Relaxed structures: amorphous C80Si20 at 2.097 g/cm³

A learned potential made each cell by melting and quenching, and DFT then relaxed it at 0 K.

A cell of the glass, at a fixed density (C80Si20), relaxed in r2SCAN+rVV10:
100
Lattice="10.6433 0 0 0 10.6433 0 0 0 10.6433" pbc="T T T"
Si 9.924 4.727 0.134
C 2.346 7.826 0.109
Si 0.567 7.587 0.169
C 10.201 10.352 0.242
Si 3.214 9.316 0.319
C 2.694 0.371 0.387
C 7.147 8.077 0.58
C 10.185 9.083 0.607
C 5.131 0.881 0.691
C 3.795 1.276 0.771
Si 9.787 2.502 0.912
Si 1.74 2.909 0.99
C 8.357 5.298 1.049
C 0.243 6.043 1.125
C 6.105 1.742 1.244
C 3.528 2.622 1.163
C 4.534 3.601 1.325
C 5.865 3.164 1.409
Si 3.959 5.425 1.406
Si 1.667 5.078 1.658
Si 8.707 8.612 1.672
C 7.272 1.24 1.822
Si 7.391 4.031 2.061
C 8.321 2.21 2.181
Si 9.441 6.434 2.233
Si 6.2 7.7 2.217
C 0.401 2.597 2.332
Si 7.306 10.276 2.783
C 1.06 3.751 3.045
C 9.046 1.606 3.344
C 10.452 1.682 3.33
C 5.88 9.172 3.271
Si 4.632 6.361 3.417
Si 6.824 5.874 3.644
C 2.184 3.443 3.967
C 10.091 6.254 3.954
C 4.7 9.052 4.131
C 2.847 2.185 4.225
C 8.303 0.727 4.255
C 0.583 0.985 4.26
C 2.051 1.002 4.323
C 4.037 7.804 4.441
Si 0.446 4.84 4.486
C 4.102 10.311 4.549
C 4.857 0.828 4.62
C 4.215 2.085 4.664
C 2.303 4.595 4.762
C 2.683 10.449 4.752
C 9.177 6.534 4.926
C 10.512 0.153 5.148
C 7.795 6.47 5.128
Si 6.644 0.961 5.221
C 9.118 0.08 5.256
C 5.042 3.095 5.318
C 6.407 2.75 5.534
C 3.379 4.996 5.536
C 9.833 3.89 5.579
C 3.16 7.516 5.583
C 1.911 9.585 5.558
C 4.539 4.256 5.915
C 0.568 9.878 5.901
C 8.7 3.63 6.026
C 3.192 6.242 6.204
C 8.664 6.374 6.207
C 2.248 8.412 6.206
C 7.276 3.57 6.277
C 8.539 10.091 6.413
C 7.19 10.485 6.68
C 0.016 8.983 6.822
C 5.256 4.739 7.04
C 1.114 8.076 7.115
C 6.609 4.411 7.223
C 9.294 9.186 7.254
C 3.334 6.152 7.625
Si 8.89 5.771 7.948
C 6.63 10.142 7.921
C 4.558 5.521 8.006
C 4.348 0.797 8.068
C 3.288 1.497 8.086
C 1.423 3.265 8.236
C 1.17 7.243 8.194
C 7.247 5.064 8.298
C 8.611 8.575 8.387
C 2.106 2.047 8.477
C 0.745 4.263 8.515
C 5.349 10.609 8.453
C 2.492 6.721 8.575
C 7.376 9.189 8.828
C 10.43 5.246 8.938
C 9.1 7.3 9.001
C 0.028 6.875 9.089
C 6.535 5.642 9.339
C 5.089 5.709 9.305
C 3.003 6.835 9.906
Si 1.414 1.301 10.099
C 6.78 9.005 10.14
Si 5.278 10.027 10.249
C 4.197 6.188 10.328
Si 7.755 6.536 10.438
C 10.24 0.979 10.544

A cell of the glass, at a fixed density (C80Si20), relaxed in r2SCAN+rVV10:
100
Lattice="10.6433 0 0 0 10.6433 0 0 0 10.6433" pbc="T T T"
Si 10.127 0.299 0.047
Si 8.445 2.21 0.245
C 7.173 0.838 0.274
C 8.287 5.098 0.484
C 1.149 6.264 0.543
C 5.797 6.951 0.532
Si 9.292 8.706 0.509
C 5.061 9.334 0.617
C 1.437 0.224 0.683
C 2.079 9.501 0.665
C 1.241 3.776 0.974
Si 7.679 6.825 0.963
C 7.993 3.859 1.196
C 5.05 8.077 1.177
C 0.853 5.11 1.321
C 6.242 0.749 1.352
Si 0.468 7.727 1.532
C 5.158 10.534 1.501
C 2.122 8.595 1.885
C 1.084 2.77 1.981
Si 1.862 1.116 2.241
C 7.293 3.613 2.397
C 0.203 5.366 2.58
C 4.558 7.931 2.593
Si 6.746 1.856 2.788
C 3.089 8.082 2.8
Si 8.992 9.369 2.769
C 10.385 6.682 2.884
Si 4.05 0.537 2.962
C 0.306 2.997 3.113
Si 7.228 6.985 3.178
C 10.573 4.317 3.456
C 5.504 7.626 3.566
Si 8.733 0.84 3.731
C 5.207 1.744 3.752
Si 7.038 4.746 3.8
C 1.043 0.716 3.891
C 10.617 1.867 4.012
C 9.678 6.954 4.082
C 8.51 7.995 4.109
Si 0.075 9.811 4.287
Si 2.631 7.251 4.549
C 10.204 4.662 4.764
C 5.175 2.483 4.897
Si 2.575 0.235 5.001
C 5.392 7.524 5.025
C 9.911 5.997 5.122
C 10.197 2.272 5.371
C 7.822 8.513 5.355
C 9.346 10.599 5.454
Si 6.642 3.417 5.625
C 4.195 7.032 5.613
C 10.079 3.623 5.737
C 6.522 8.027 5.825
C 4.143 2.551 5.892
Si 1.076 8.443 5.952
C 3.197 1.566 6.095
C 8.447 9.58 6.083
C 9.672 1.222 6.178
C 9.951 6.344 6.521
C 2.05 9.845 6.552
C 4.405 3.446 6.976
C 9.501 3.996 6.98
C 10.518 7.523 7.022
C 4.07 6.91 7.076
C 5.721 3.882 7.189
C 6.103 8.36 7.158
C 2.732 1.323 7.418
C 9.17 1.599 7.435
C 8.128 9.708 7.44
C 9.483 5.35 7.455
C 8.967 2.946 7.725
C 4.879 7.902 7.73
C 2.303 10.628 7.718
C 3.322 3.585 7.902
C 6.917 9.19 7.946
C 3.203 6.18 8.009
C 2.688 2.382 8.351
C 2.864 4.798 8.35
C 6.247 4.274 8.473
Si 8.827 0.278 8.643
C 9.248 5.848 8.791
Si 9.848 7.646 8.776
C 4.464 8.461 8.972
Si 7.925 3.501 9.074
C 2.646 6.924 9.105
C 6.505 9.699 9.228
C 2.166 10.43 9.151
C 5.711 5.094 9.399
C 3.15 8.17 9.405
C 2.063 4.734 9.543
C 2.022 2.269 9.616
C 7.332 0.098 9.765
C 8.736 4.993 9.78
C 5.308 9.286 9.781
C 1.812 0.881 10.01
C 1.837 6.064 9.994
C 2.423 9.271 9.994
C 1.769 3.552 10.287
C 5.538 5.994 10.273

A cell of the glass, at a fixed density (C80Si20), relaxed in r2SCAN+rVV10:
100
Lattice="10.6433 0 0 0 10.6433 0 0 0 10.6433" pbc="T T T"
C 9.059 0.009 0.098
C 1.769 4.346 0.246
C 8.396 9.517 0.519
C 5.682 8.268 0.568
C 0.621 0.676 0.68
C 4.871 2.414 0.713
C 8.211 5.784 0.716
C 3.729 3.235 0.864
C 9.435 5.076 0.865
Si 4.148 9.128 0.958
C 1.931 0.375 1.229
C 10.008 0.376 1.151
C 2.997 7.577 1.236
C 1.789 4.335 1.776
C 7.462 6.215 1.861
C 8.603 9.422 1.947
C 2.977 3.345 2.058
Si 6.417 7.71 2.095
C 9.901 4.622 2.162
Si 4.918 1.498 2.346
C 4.054 10.374 2.319
C 2.803 6.836 2.389
C 9.672 10.238 2.38
C 2.526 10.607 2.414
C 0.496 4.061 2.501
C 2.157 5.589 2.689
C 7.919 8.565 2.753
C 3.477 2.519 3.038
C 8.02 5.965 3.1
C 9.087 5.094 3.261
C 10.125 10.039 3.712
C 1.963 10.329 3.697
C 6.049 1.38 3.835
C 5.429 7.865 3.773
C 0.906 3.987 3.948
C 1.774 5.224 3.987
Si 3.486 7.61 3.951
C 8.5 8.177 3.963
Si 4.616 9.82 4.028
C 7.366 1.71 4.083
C 0.64 0.235 4.291
C 0.41 1.71 4.338
C 8.557 1.993 4.305
C 2.98 2.259 4.307
C 7.859 6.82 4.412
C 9.876 2.402 4.498
C 9.552 8.946 4.492
C 2.745 9.427 4.528
C 1.572 2.698 4.61
C 9.385 4.982 4.617
C 6.375 7.153 4.78
C 5.098 0.861 4.894
C 10.312 3.918 4.931
C 3.843 1.682 5.288
C 8.697 5.911 5.419
Si 2.228 6.164 5.502
C 1.488 3.147 6.033
C 5.982 6.765 6.036
C 2.38 9.4 6.001
C 0.348 3.912 6.265
Si 4.208 6.866 6.304
Si 9.951 8.818 6.339
Si 0.882 10.497 6.269
Si 6.035 10.51 6.328
C 3.602 2.046 6.65
C 8.692 5.972 6.83
Si 1.426 7.913 6.926
Si 3.985 9.111 6.932
C 2.474 2.9 6.953
Si 7.216 6.925 7.404
C 0.046 4.485 7.527
C 5.734 1.079 7.621
C 4.55 1.824 7.696
C 9.531 5.34 7.823
Si 8.132 9.125 7.789
C 2.232 3.494 8.21
Si 0.324 0.929 8.328
C 1.023 4.188 8.549
C 6.862 3.58 8.726
C 6.583 4.762 8.904
Si 8.753 0.541 8.991
Si 6.759 1.772 8.977
C 4.313 2.435 8.983
Si 3.247 8.346 9.007
C 6.765 6.164 9.126
C 3.208 3.267 9.19
C 9.261 5.53 9.218
Si 5.41 7.385 9.733
C 1.129 0.644 9.912
C 0.753 4.513 9.941
C 8.107 6.268 9.922
Si 8.757 8.153 9.908
C 5.22 2.108 10.047
C 3.306 9.821 10.127
C 10.078 4.985 10.231
C 10.469 7.767 10.217
C 2.388 0.128 10.472
C 2.973 3.754 10.46
C 1.014 7.535 10.466
C 2.354 7.465 10.599

A cell of the glass, at a fixed density (C80Si20), relaxed in r2SCAN+rVV10:
100
Lattice="10.6433 0 0 0 10.6433 0 0 0 10.6433" pbc="T T T"
Si 7.707 6.972 0.045
C 5.795 6.261 0.192
C 6.528 3.711 0.315
C 8.155 8.875 0.299
Si 10.015 3.557 0.374
C 5.768 0.666 0.498
C 1.003 8.882 0.528
C 5.127 10.006 0.506
C 0.621 10.218 0.637
C 5.79 4.914 0.841
Si 8.056 4.7 0.94
C 0.516 6.396 0.926
Si 4.58 7.526 1.041
C 0.713 7.778 1.402
C 6.715 0.933 1.607
C 5.328 9.103 1.577
Si 8.067 10.135 1.725
Si 6.632 2.746 1.92
C 4.987 4.642 1.935
C 0.092 4.045 1.978
C 0.334 5.446 2.06
Si 10.362 0.148 2.226
C 4.979 3.352 2.501
C 7.822 4.122 2.8
Si 4.371 6.086 2.846
C 0.586 7.691 2.778
C 10.144 3.193 3.004
Si 6.39 9.348 3.13
C 10.194 1.796 3.2
C 0.379 6.336 3.179
C 4.018 2.85 3.427
C 8.97 3.842 3.628
Si 5.966 0.883 3.7
C 0.035 9.832 3.817
C 4.215 1.521 3.915
C 0.485 8.536 3.93
C 3.04 3.713 4.055
C 3.456 5.134 4.1
Si 6.92 4.706 4.355
C 5.604 6.241 4.404
C 9.694 1.259 4.473
C 0.249 6.315 4.548
C 10.023 10.579 4.848
C 6.818 1.955 4.918
C 3.517 1.074 5.045
C 2.169 3.145 4.964
C 4.429 5.47 5.009
C 8.756 4.137 5.058
C 0.497 7.617 5.081
Si 6.19 7.939 5.053
C 6.1 3.197 5.176
C 2.49 1.874 5.551
Si 8.557 2.222 5.557
Si 10.373 4.996 5.65
C 1.084 3.73 5.722
C 7.666 7.889 6.132
C 4.855 8.908 6.095
C 5.275 3.517 6.246
C 4.691 4.822 6.269
Si 4.21 0.044 6.402
C 0.874 7.809 6.44
Si 9.802 9.781 6.575
C 1.744 1.753 6.794
C 0.851 2.892 6.777
C 4.355 7.928 6.783
C 8.627 8.142 6.928
C 0.821 9.066 7.087
C 9.014 1.624 7.34
C 4.542 5.509 7.431
C 5.261 2.772 7.484
Si 0.552 6.165 7.521
C 5.009 1.397 7.573
C 4.132 6.908 7.648
C 8.909 0.262 7.8
C 1.971 0.881 7.84
C 3.006 10.369 7.839
C 0.038 3.297 7.888
C 1.735 9.495 8.232
C 9.692 2.395 8.284
C 0.398 4.504 8.508
C 5.162 4.991 8.616
C 5.486 3.582 8.675
Si 9.102 7.715 8.809
C 1.234 0.19 8.89
C 4.894 0.923 8.893
C 4.022 10.436 9.006
C 4.374 7.145 9.05
C 0.326 7.089 9.152
C 8.818 10.629 9.187
C 5.161 6.087 9.532
Si 1.781 8.264 9.607
C 8.644 9.31 9.699
C 5.95 2.924 9.849
C 0.09 4.749 9.821
C 5.582 1.526 9.997
Si 9.761 1.51 9.951
C 3.726 8.103 10.033
C 4.242 9.56 10.039
C 0.682 0.472 10.125
C 0.305 6.082 10.246

A cell of the glass, at a fixed density (C80Si20), relaxed in r2SCAN+rVV10:
100
Lattice="10.6433 0 0 0 10.6433 0 0 0 10.6433" pbc="T T T"
C 9.89 4.72 0.103
C 2.207 1.277 0.186
Si 7.125 3.724 0.257
C 4.403 4.504 0.294
C 2.046 5.652 0.342
C 10.109 7.797 0.628
C 9.117 8.763 0.669
C 4.586 9.387 0.69
C 1.338 2.325 0.752
Si 0.929 4.276 0.794
C 6.778 8.71 0.905
C 2.275 0.038 0.98
C 9.121 5.466 1.079
C 3.374 9.745 1.254
C 4.438 3.768 1.484
C 7.808 5.115 1.509
C 5.497 8.601 1.484
C 9.953 6.636 1.602
C 7.981 8.693 1.587
Si 5.612 2.352 1.708
C 0.452 1.915 1.794
C 1.284 10.377 1.954
C 0.175 0.585 2.174
C 0.342 4.181 2.555
C 3.046 9.106 2.564
C 5.225 8.075 2.736
C 10.606 2.863 2.752
C 10.443 6.542 2.912
C 1.775 9.477 2.946
C 9.677 0.321 2.978
Si 6.72 5.596 3.02
C 8.137 8.883 3.054
Si 4.216 0.781 3.243
Si 4.332 4.048 3.296
C 3.982 8.334 3.302
C 10.576 5.179 3.441
C 9.363 9.629 3.441
C 5.637 2.584 3.583
C 6.163 7.426 3.731
C 9.005 1.331 3.752
C 9.79 2.518 3.857
C 0.015 7.495 3.945
C 7.205 8.487 4.01
C 2.642 1.215 4.181
C 10.404 8.996 4.289
C 1.268 9.622 4.353
C 5.562 1.298 4.468
Si 6.718 3.771 4.543
C 3.967 7.844 4.641
C 1.584 0.464 4.712
C 10.284 4.78 4.778
Si 7.453 0.994 4.854
C 5.245 7.296 4.939
Si 2.934 2.919 5.012
C 10.022 3.387 5.033
C 10.399 7.078 5.241
C 9.813 8.314 5.589
C 1.918 8.957 5.583
C 3.026 8.082 5.672
Si 7.258 9.485 5.724
C 7.459 2.58 5.794
C 10.087 5.811 5.761
C 0.919 0.937 5.886
Si 4.824 2.057 6.161
Si 0.89 2.744 6.239
C 5.584 6.882 6.235
C 8.581 8.281 6.227
C 6.204 3.348 6.334
Si 8.992 3.048 6.564
C 6.881 6.411 6.68
C 8.163 6.944 6.681
C 9.121 5.802 6.8
C 1.265 9.353 6.779
C 0.647 0.002 6.885
C 3.319 7.478 6.94
C 4.521 6.753 7.195
Si 6.805 4.73 7.462
C 4.6 0.88 7.606
C 8.689 4.609 7.554
Si 5.948 10.219 7.776
C 2.378 7.64 7.984
C 1.349 8.577 7.955
C 0.005 0.326 8.112
Si 10.219 2.132 8.227
C 4.638 6.005 8.443
C 3.778 1.139 8.693
C 5.665 5.079 8.851
C 0.514 8.751 9.109
C 10.425 9.991 9.09
C 2.51 6.94 9.151
C 3.599 6.119 9.345
Si 7.299 0.923 9.433
Si 9.075 3.856 9.385
C 3.046 1.348 9.693
C 5.578 4.432 10.078
Si 5.983 9.727 10.119
Si 8.956 10.134 10.108
C 1.551 6.795 10.183
C 0.484 7.762 10.206
C 3.368 5.365 10.517

A cell of the glass, at a fixed density (C80Si20), relaxed in r2SCAN+rVV10:
100
Lattice="10.6433 0 0 0 10.6433 0 0 0 10.6433" pbc="T T T"
Si 0.522 7.485 0.033
C 7.852 3.781 0.121
C 5.556 4.747 0.09
Si 9.211 9.813 0.225
C 3.051 5.333 0.298
C 8.99 2.955 0.404
C 6.489 3.698 0.477
C 4.241 4.546 0.564
C 6.788 1.297 1.026
C 5.992 2.44 0.976
Si 8.677 1.315 1.092
Si 3.017 8.573 1.205
C 6.151 0.089 1.308
Si 5.841 7.763 1.421
C 10.508 9.099 1.37
Si 1.363 10.155 1.372
C 4.681 2.329 1.495
C 3.961 3.543 1.519
C 2.436 5.84 1.529
C 1.772 7.12 1.507
Si 7.407 9.408 1.534
C 4.855 10.564 1.827
C 4.096 1.121 2.012
C 4.572 9.101 2.233
C 3.023 3.761 2.551
C 0.846 7.326 2.597
C 10.447 8.257 2.588
C 2.457 5.069 2.711
C 2.856 1.343 2.771
C 5.554 6.503 2.809
C 1.715 0.517 2.865
C 9.021 0.705 2.899
C 5.995 5.227 3.059
C 8.118 10.333 3.066
C 2.601 2.659 3.297
C 4.525 8.656 3.638
C 0.856 6.529 3.757
C 4.867 7.262 3.848
C 0.778 0.802 3.914
C 1.732 5.467 3.903
C 9.721 8.014 3.872
C 9.979 0.919 4.01
C 6 4.285 4.043
C 6.215 2.924 4.264
C 7.831 9.645 4.279
Si 1.269 2.751 4.532
C 10.426 6.994 4.566
C 8.602 8.519 4.568
C 6.255 1.775 4.733
C 4.201 9.411 4.798
C 4.51 0.192 5.036
C 5.88 0.439 5.045
C 4.648 6.687 5.105
C 1.362 0.948 5.323
C 6.878 9.942 5.27
C 9.659 0.971 5.445
Si 1.584 4.733 5.633
Si 5.372 5.105 5.605
C 10.132 6.576 5.879
C 8.222 8.106 5.896
C 3.67 8.785 5.944
C 3.857 7.389 6.085
C 0.231 0.809 6.182
Si 3.079 0.799 6.157
C 8.515 1.18 6.169
C 7.118 8.965 6.379
C 0.214 5.568 6.553
C 9.057 7.272 6.591
C 3.122 9.724 6.948
Si 3.54 4.834 7.047
C 3.346 6.638 7.146
C 7.781 1.082 7.199
C 0.402 0.357 7.526
C 6.568 8.948 7.702
C 6.769 0.634 7.873
C 2.942 1.833 7.915
Si 1.401 9.402 7.98
C 9.044 7.077 8.056
C 5.946 10.257 8.097
Si 10.411 5.716 8.342
Si 2.314 7.352 8.425
C 2.209 3.024 8.535
Si 4.17 10.075 8.508
C 0.229 1.003 8.696
C 2.784 4.261 8.659
C 7.705 6.924 8.694
C 6.655 7.859 8.703
C 3.167 0.91 8.913
Si 9.871 8.498 9.079
Si 0.558 2.627 9.259
C 1.253 6.196 9.415
C 9.594 4.571 9.483
C 7.381 5.818 9.514
C 2.364 5.271 9.718
Si 1.647 0.268 9.845
C 8.245 4.763 9.831
C 5.649 7.356 9.79
Si 3.963 8.183 9.784
C 6.083 5.921 10.05
C 10.064 3.486 10.3
